Relaxed structures: C2/m Ni3Sn4(100) on I-42d AgGaS2(110)

2 cells of Ni3Sn4(100) on 1 of AgGaS2(110), with [011] along [1-11]; the film is strained by +0.4% and −0.8% in the plane and +0.3% along its normal. The learned potential PET-MAD placed the film on the substrate, for up to three pairs of terminations. DFT then relaxed up to 6 Å on each side of the interface, with the rest of the substrate held and the rest of the film rigid, and the same atoms of each slab alone.

The interface (11 Ag, 11 Ga, 12 Ni, 22 S and 16 Sn atoms), relaxed in r2SCAN+rVV10:
72
Lattice="6.56 0 0 -1.5469 6.375 0 0 0 48" pbc="T T F"
S 2.85 5.71 7.43
S 0.042 2.32 8.084
Ag 2.267 3.533 8.403
Ga 6.098 0.163 8.458
Ag 1.957 6.259 9.736
S -0.564 5.521 9.848
Ga 5.769 3.246 9.974
S 3.637 2.438 10.194
S 0.32 2.533 11.859
Ag 6.537 0.018 12.035
Ga 2.497 3.181 12.019
S 2.626 5.462 12.131
S 3.425 2.27 13.886
Ga 3.28 0 14.04
Ag -0.773 3.188 14.04
S -0.439 5.699 14.194
S 2.841 5.699 15.914
Ga 0 0 16.067
Ag 2.507 3.188 16.067
S 0.145 2.27 16.221
S -0.629 5.457 17.941
Ag 3.28 0 18.095
Ga -0.773 3.188 18.095
S 3.615 2.511 18.249
S 0.335 2.511 19.969
Ag 0 0 20.122
Ga 2.507 3.188 20.122
S 2.651 5.457 20.276
S 3.425 2.27 21.996
Ga 3.28 0 22.15
Ag -0.773 3.188 22.15
S -0.439 5.699 22.304
S 2.879 5.664 23.973
Ga 0.019 0.018 24.193
S 0.191 2.299 24.315
Ag 2.591 3.152 24.258
Ag 1.579 6.286 26.012
Ga -0.766 3.229 26.159
S -0.775 5.509 26.154
S 3.705 2.373 26.381
S 0.462 2.53 28.007
S 2.65 5.396 28.114
Ga 2.717 3.147 28.299
Ag 6.289 0.222 28.675
Ni -0.5 2.922 29.891
Ni 2.035 6.129 29.978
Sn 3.719 2.195 30.636
Sn -0.3 5.367 30.607
Sn 0.732 1.923 31.781
Sn 3.276 5.173 31.857
Ni 5.281 3.536 32.244
Ni 2.786 0.382 32.301
Ni 2.852 2.889 33.105
Ni -1.187 6.063 33.131
Sn 0.822 4.463 33.616
Sn 4.895 1.303 33.659
Sn 1.893 1.062 34.798
Sn 4.397 4.254 34.802
Ni 6.095 0.339 35.631
Ni 2.042 3.526 35.631
Sn -0.276 2.772 36.506
Sn 2.23 5.959 36.506
Sn 3.198 2.618 37.677
Sn -0.855 5.805 37.677
Ni 5.249 1.006 38.123
Ni 1.196 4.194 38.123
Ni 2.811 0.341 38.864
Ni 5.318 3.529 38.864
Sn 0.823 1.905 39.639
Sn 3.33 5.093 39.639
Sn 4.405 1.67 40.582
Sn 0.352 4.857 40.582

The slab of I-42d AgGaS2(110) alone (11 Ag, 11 Ga and 22 S atoms), relaxed in r2SCAN+rVV10:
44
Lattice="6.56 0 0 -1.5469 6.375 0 0 0 34.56" pbc="T T F"
S 2.85 5.71 6.613
S 0.042 2.32 7.267
Ga 6.098 0.163 7.641
Ag 2.267 3.533 7.586
Ag 1.957 6.259 8.919
S -0.564 5.521 9.031
Ga 5.769 3.246 9.157
S 3.637 2.438 9.377
S 0.32 2.533 11.041
Ag 6.537 0.018 11.218
Ga 2.497 3.181 11.201
S 2.626 5.462 11.314
S 3.425 2.27 13.069
Ga 3.28 0 13.223
Ag -0.773 3.188 13.223
S -0.439 5.699 13.376
S 2.841 5.699 15.097
Ga 0 0 15.25
Ag 2.507 3.188 15.25
S 0.145 2.27 15.404
S -0.629 5.457 17.124
Ag 3.28 0 17.278
Ga -0.773 3.188 17.278
S 3.615 2.511 17.431
S 0.335 2.511 19.152
Ag 0 0 19.305
Ga 2.507 3.188 19.305
S 2.651 5.457 19.459
S 3.425 2.27 21.179
Ga 3.28 0 21.333
Ag -0.773 3.188 21.333
S -0.439 5.699 21.486
S 2.824 5.736 23.249
Ga 0.002 0.011 23.348
Ag 2.483 3.217 23.334
S 0.124 2.277 23.518
S -0.565 5.449 25.18
Ga 5.732 3.187 25.396
S 3.572 2.423 25.517
Ag 1.887 6.184 25.661
Ga 2.244 3.583 26.913
Ag 6.153 0.147 26.967
S 0.256 2.593 27.294
S 2.64 5.436 27.947

The strained slab of C2/m Ni3Sn4(100) alone (12 Ni and 16 Sn atoms), relaxed in r2SCAN+rVV10:
28
Lattice="6.56 0 0 -1.5469 6.375 0 0 0 24" pbc="T T F"
Ni -0.645 3.059 6.722
Ni 1.863 6.247 6.722
Sn 3.663 2.251 7.322
Sn -0.388 5.438 7.323
Sn 0.749 1.962 8.397
Sn 3.257 5.149 8.397
Ni 2.775 0.368 9.123
Ni 5.282 3.556 9.124
Ni 2.859 2.882 9.765
Ni -1.195 6.07 9.765
Sn 4.913 1.267 10.312
Sn 0.86 4.454 10.312
Sn 1.869 1.081 11.482
Sn 4.375 4.269 11.483
Ni 6.088 0.343 12.322
Ni 2.034 3.531 12.322
Sn -0.284 2.776 13.196
Sn 2.223 5.963 13.196
Sn 3.191 2.622 14.367
Sn -0.863 5.81 14.367
Ni 5.242 1.011 14.813
Ni 1.188 4.198 14.813
Ni 2.804 0.345 15.555
Ni 5.31 3.533 15.555
Sn 0.815 1.91 16.33
Sn 3.322 5.097 16.33
Sn 4.397 1.674 17.272
Sn 0.344 4.862 17.272

The interface (11 Ag, 11 Ga, 12 Ni, 22 S and 16 Sn atoms), relaxed in r2SCAN+rVV10:
72
Lattice="6.56 0 0 -1.5469 6.375 0 0 0 48" pbc="T T F"
S 2.85 5.71 7.427
S 0.042 2.32 8.082
Ag 2.267 3.533 8.4
Ga 6.098 0.163 8.456
Ag 1.957 6.259 9.733
S -0.564 5.521 9.846
Ga 5.769 3.246 9.971
S 3.637 2.438 10.191
S 0.32 2.533 11.856
Ag 6.537 0.018 12.032
Ga 2.497 3.181 12.016
S 2.626 5.462 12.128
S 3.425 2.27 13.884
Ga 3.28 0 14.037
Ag -0.773 3.188 14.037
S -0.439 5.699 14.191
S 2.841 5.699 15.911
Ga 0 0 16.065
Ag 2.507 3.188 16.065
S 0.145 2.27 16.218
S -0.629 5.457 17.939
Ag 3.28 0 18.092
Ga -0.773 3.188 18.092
S 3.615 2.511 18.246
S 0.335 2.511 19.966
Ag 0 0 20.12
Ga 2.507 3.188 20.12
S 2.651 5.457 20.273
S 3.425 2.27 21.994
Ga 3.28 0 22.147
Ag -0.773 3.188 22.147
S -0.439 5.699 22.301
S 2.863 5.64 23.974
Ga 6.553 0.005 24.176
S 0.142 2.278 24.325
Ag 2.558 3.095 24.265
Ag 3.228 0.159 25.987
S -0.628 5.494 26.062
Ga 5.771 3.213 26.178
S 3.621 2.593 26.506
S 0.431 2.539 28.024
S 2.783 5.606 28.081
Ag -1.224 6.229 28.503
Ga 2.742 3.317 28.587
Sn 3.068 0.22 29.978
Sn 5.697 3.538 30.01
Ni 3.421 2.631 30.744
Ni -0.662 5.848 30.99
Sn 1.023 1.997 31.659
Sn 3.47 5.122 31.677
Sn 4.588 1.709 32.802
Sn 0.557 4.898 32.907
Ni 0.053 0.132 33.318
Ni 2.574 3.295 33.334
Ni 0.152 2.624 34.193
Ni 2.667 5.814 34.206
Sn 2.188 1.046 34.66
Sn 4.675 4.209 34.654
Sn 5.717 0.831 35.857
Sn 1.664 4.019 35.857
Ni 3.381 0.091 36.671
Ni -0.672 3.279 36.671
Sn 3.56 2.529 37.514
Sn -0.494 5.716 37.514
Sn 0.425 2.412 38.831
Sn 2.931 5.6 38.831
Ni 2.472 0.803 39.122
Ni 4.979 3.991 39.122
Ni 0.055 0.125 39.809
Ni 2.561 3.312 39.809
Sn 4.529 1.765 40.581
Sn 0.476 4.953 40.581

The strained slab of C2/m Ni3Sn4(100) alone (12 Ni and 16 Sn atoms), relaxed in r2SCAN+rVV10:
28
Lattice="6.56 0 0 -1.5469 6.375 0 0 0 24" pbc="T T F"
Sn 3.062 0.336 6.716
Sn 5.569 3.523 6.716
Ni 3.376 2.668 7.637
Ni -0.677 5.856 7.637
Sn 0.944 2.001 8.343
Sn 3.451 5.189 8.343
Sn 4.568 1.731 9.564
Sn 0.515 4.918 9.564
Ni 0.017 0.151 10.03
Ni 2.524 3.338 10.029
Ni 0.136 2.637 10.889
Ni 2.643 5.824 10.889
Sn 2.142 1.06 11.357
Sn 4.648 4.247 11.357
Sn 5.682 0.855 12.555
Sn 1.629 4.043 12.555
Ni 3.346 0.115 13.369
Ni -0.707 3.302 13.369
Sn 3.525 2.553 14.211
Sn -0.529 5.74 14.211
Sn 0.39 2.436 15.528
Sn 2.896 5.623 15.528
Ni 2.437 0.827 15.82
Ni 4.944 4.014 15.82
Ni 0.019 0.148 16.507
Ni 2.526 3.336 16.507
Sn 4.494 1.789 17.279
Sn 0.44 4.976 17.279

The interface (11 Ag, 11 Ga, 12 Ni, 22 S and 16 Sn atoms), relaxed in r2SCAN+rVV10:
72
Lattice="6.56 0 0 -1.5469 6.375 0 0 0 46.08" pbc="T T F"
S 2.85 5.71 6.645
S 0.042 2.32 7.299
Ag 2.267 3.533 7.618
Ga 6.098 0.163 7.673
Ag 1.957 6.259 8.951
S -0.564 5.521 9.063
Ga 5.769 3.246 9.188
S 3.637 2.438 9.409
S 0.32 2.533 11.073
Ag 6.537 0.018 11.249
Ga 2.497 3.181 11.233
S 2.626 5.462 11.346
S 3.425 2.27 13.101
Ga 3.28 0 13.255
Ag -0.773 3.188 13.255
S -0.439 5.699 13.408
S 2.841 5.699 15.129
Ga 0 0 15.282
Ag 2.507 3.188 15.282
S 0.145 2.27 15.436
S -0.629 5.457 17.156
Ag 3.28 0 17.31
Ga -0.773 3.188 17.31
S 3.615 2.511 17.463
S 0.335 2.511 19.184
Ag 0 0 19.337
Ga 2.507 3.188 19.337
S 2.651 5.457 19.491
S 3.425 2.27 21.211
Ga 3.28 0 21.365
Ag -0.773 3.188 21.365
S -0.439 5.699 21.518
S 2.871 5.623 23.186
Ga 6.551 0.022 23.391
S 0.143 2.295 23.507
Ag 2.576 3.07 23.518
Ag 3.18 0.216 25.118
Ga 5.742 3.247 25.333
S -0.656 5.533 25.3
S 3.628 2.579 25.768
S 0.447 2.596 27.136
S 2.782 5.567 27.257
Ag -1.198 6.329 27.79
Ga 2.727 3.274 27.882
Sn 3.021 0.301 29.062
Sn 5.683 3.595 29.112
Ni 3.586 5.106 29.504
Ni 1.116 1.956 29.633
Ni 3.52 2.594 30.058
Ni -0.525 5.798 30.359
Sn 5.526 1.011 30.726
Sn 1.521 4.201 30.84
Sn 1.996 1.238 32.024
Sn 4.476 4.41 31.979
Ni 4.338 1.964 32.756
Ni 0.282 5.144 32.801
Sn 2.628 5.898 33.649
Sn 0.106 2.697 33.652
Sn 3.156 2.891 34.815
Sn -0.897 6.078 34.815
Ni 5.189 1.294 35.333
Ni 1.136 4.482 35.333
Ni 1.03 1.986 36.107
Ni 3.536 5.173 36.107
Sn 3.065 0.385 36.653
Sn 5.572 3.573 36.653
Sn 6.026 0.637 37.862
Sn 1.973 3.825 37.862
Ni 1.86 1.333 38.542
Ni 4.367 4.521 38.542
Sn 4.053 2.189 39.469
Sn 0 5.377 39.469

The strained slab of C2/m Ni3Sn4(100) alone (12 Ni and 16 Sn atoms), relaxed in r2SCAN+rVV10:
28
Lattice="6.56 0 0 -1.5469 6.375 0 0 0 24" pbc="T T F"
Sn 2.964 0.449 6.793
Sn 5.47 3.636 6.793
Ni 1.002 1.991 7.482
Ni 3.509 5.178 7.482
Ni 3.417 2.671 8.17
Ni -0.637 5.859 8.17
Sn 5.436 1.084 8.47
Sn 1.382 4.271 8.47
Sn 1.956 1.24 9.804
Sn 4.463 4.428 9.804
Ni 4.299 1.977 10.602
Ni 0.246 5.165 10.602
Sn 0.075 2.719 11.455
Sn 2.582 5.907 11.455
Sn 3.109 2.911 12.623
Sn -0.944 6.099 12.623
Ni 5.142 1.315 13.141
Ni 1.089 4.502 13.141
Ni 0.983 2.006 13.915
Ni 3.489 5.193 13.915
Sn 3.018 0.406 14.461
Sn 5.525 3.593 14.461
Sn 5.979 0.658 15.67
Sn 1.926 3.845 15.67
Ni 1.813 1.353 16.351
Ni 4.32 4.541 16.351
Sn 4.006 2.21 17.277
Sn -0.047 5.397 17.277
